Relaxed structures: P63mc ZnO(11-20) on I41/a SrMoO4(001)

1 cell of ZnO(11-20) on 1 of SrMoO4(001), with [0001] along [100]; the film is strained by +3.6% and −3.7% in the plane and +0.4% along its normal. The learned potential PET-MAD placed the film on the substrate, for up to three pairs of terminations. DFT then relaxed up to 6 Å on each side of the interface, with the rest of the substrate held and the rest of the film rigid, and the same atoms of each slab alone.

The interface (7 Mo, 56 O, 7 Sr and 28 Zn atoms), relaxed in r2SCAN+rVV10:
98
Lattice="5.3917 0 0 0 5.3917 0 0 0 56" pbc="T T F"
O 4.553 1.185 6.935
O 0.833 4.214 6.932
Mo 5.388 0.002 7.921
Sr 2.691 2.696 7.902
O 1.288 0.849 8.843
O 4.1 4.542 8.841
O 4.12 1.903 9.86
O 1.27 3.488 9.861
Sr 2.694 0 10.828
Mo 5.391 2.695 10.819
O 0.76 1.437 11.807
O 4.63 3.954 11.807
O 3.457 1.424 12.829
O 1.934 3.968 12.829
Sr 0 0 13.809
Mo 2.696 2.696 13.809
O 1.424 1.934 14.789
O 3.968 3.457 14.789
O 3.968 0.761 15.802
O 1.424 4.63 15.802
Mo 2.696 0 16.782
Sr 0 2.696 16.782
O 1.934 1.272 17.762
O 3.457 4.12 17.762
O 4.63 1.272 18.775
O 0.761 4.12 18.775
Mo 0 0 19.755
Sr 2.696 2.696 19.755
O 1.272 0.761 20.735
O 4.12 4.63 20.735
O 4.12 1.94 21.735
O 1.285 3.45 21.754
Sr 2.681 0.002 22.744
Mo 5.378 2.716 22.716
O 0.773 1.477 23.711
O 4.682 4.052 23.652
O 3.489 1.554 24.58
O 2.002 3.963 25.006
Sr 5.385 0.084 25.643
Mo 2.827 2.625 25.837
O 4.384 3.124 26.553
O 1.873 1.354 26.692
O 1.926 3.746 27.866
O 4.622 0.133 27.998
Zn 2.694 0.123 28.094
Zn 0.011 3.72 28.187
Zn 2.601 2.866 29.529
O 1.905 1.03 29.642
Zn 5.322 1.002 29.588
O 4.578 2.826 29.666
Zn 2.628 0.155 31.245
O 4.601 0.154 31.23
O 1.902 3.71 31.189
Zn 5.318 3.717 31.264
O 1.896 1.018 32.849
Zn 5.312 1.02 32.844
Zn 2.607 2.853 32.826
O 4.584 2.849 32.855
Zn 2.612 0.149 34.46
O 4.597 0.161 34.459
O 1.9 3.706 34.46
Zn 5.308 3.713 34.459
O 1.9 1.01 36.082
Zn 5.308 1.017 36.081
Zn 2.612 2.845 36.082
O 4.597 2.856 36.081
Zn 2.612 0.149 37.704
O 4.597 0.161 37.703
O 1.9 3.706 37.705
Zn 5.308 3.713 37.703
O 1.9 1.01 39.327
Zn 5.308 1.017 39.326
Zn 2.612 2.845 39.327
O 4.597 2.856 39.325
Zn 2.612 0.149 40.949
O 4.597 0.161 40.948
O 1.9 3.706 40.949
Zn 5.308 3.713 40.948
O 1.9 1.01 42.572
Zn 5.308 1.017 42.57
Zn 2.612 2.845 42.571
O 4.597 2.856 42.57
Zn 2.612 0.149 44.193
O 4.597 0.161 44.192
O 1.9 3.706 44.194
Zn 5.308 3.713 44.192
O 1.91 0.992 45.822
Zn 5.323 1.038 45.788
Zn 2.627 2.826 45.788
O 4.606 2.873 45.821
O 4.596 0.191 47.427
O 1.901 3.672 47.429
Zn 2.62 0.098 47.47
Zn 5.317 3.766 47.47
Zn 0.086 1.255 48.806
Zn 2.781 2.611 48.809
O 1.901 0.975 49.045
O 4.597 2.89 49.044

The strained slab of P63mc ZnO(11-20) alone (28 O and 28 Zn atoms), relaxed in r2SCAN+rVV10:
56
Lattice="5.3917 0 0 0 5.3917 0 0 0 34.56" pbc="T T F"
O 4.578 0.196 6.753
O 1.883 3.674 6.755
Zn 0.068 3.953 6.991
Zn 2.764 5.308 6.993
Zn 5.297 1.074 8.326
Zn 2.602 2.793 8.327
O 1.881 0.978 8.373
O 4.577 2.891 8.37
Zn 2.61 0.127 10.011
O 4.59 0.18 9.975
O 1.893 3.686 9.978
Zn 5.305 3.736 10.01
O 1.886 1.005 11.609
Zn 5.297 1.022 11.602
Zn 2.601 2.839 11.602
O 4.581 2.857 11.607
Zn 2.603 0.146 13.222
O 4.587 0.158 13.221
O 1.891 3.703 13.222
Zn 5.299 3.71 13.221
O 1.891 1.007 14.845
Zn 5.299 1.014 14.843
Zn 2.603 2.842 14.844
O 4.587 2.853 14.843
Zn 2.603 0.146 16.466
O 4.587 0.158 16.465
O 1.891 3.703 16.467
Zn 5.299 3.71 16.466
O 1.891 1.007 18.089
Zn 5.299 1.014 18.088
Zn 2.603 2.842 18.089
O 4.587 2.853 18.088
Zn 2.603 0.146 19.711
O 4.587 0.158 19.71
O 1.891 3.703 19.712
Zn 5.299 3.71 19.71
O 1.891 1.007 21.334
Zn 5.299 1.014 21.332
Zn 2.603 2.842 21.333
O 4.587 2.853 21.332
Zn 2.603 0.146 22.956
O 4.587 0.158 22.954
O 1.891 3.703 22.956
Zn 5.299 3.71 22.955
O 1.901 0.989 24.584
Zn 5.313 1.035 24.55
Zn 2.617 2.823 24.55
O 4.596 2.871 24.583
Zn 2.611 0.095 26.232
O 4.586 0.188 26.189
O 1.891 3.669 26.191
Zn 5.308 3.763 26.232
Zn 0.076 1.252 27.568
Zn 2.772 2.608 27.572
O 1.892 0.972 27.807
O 4.587 2.887 27.806
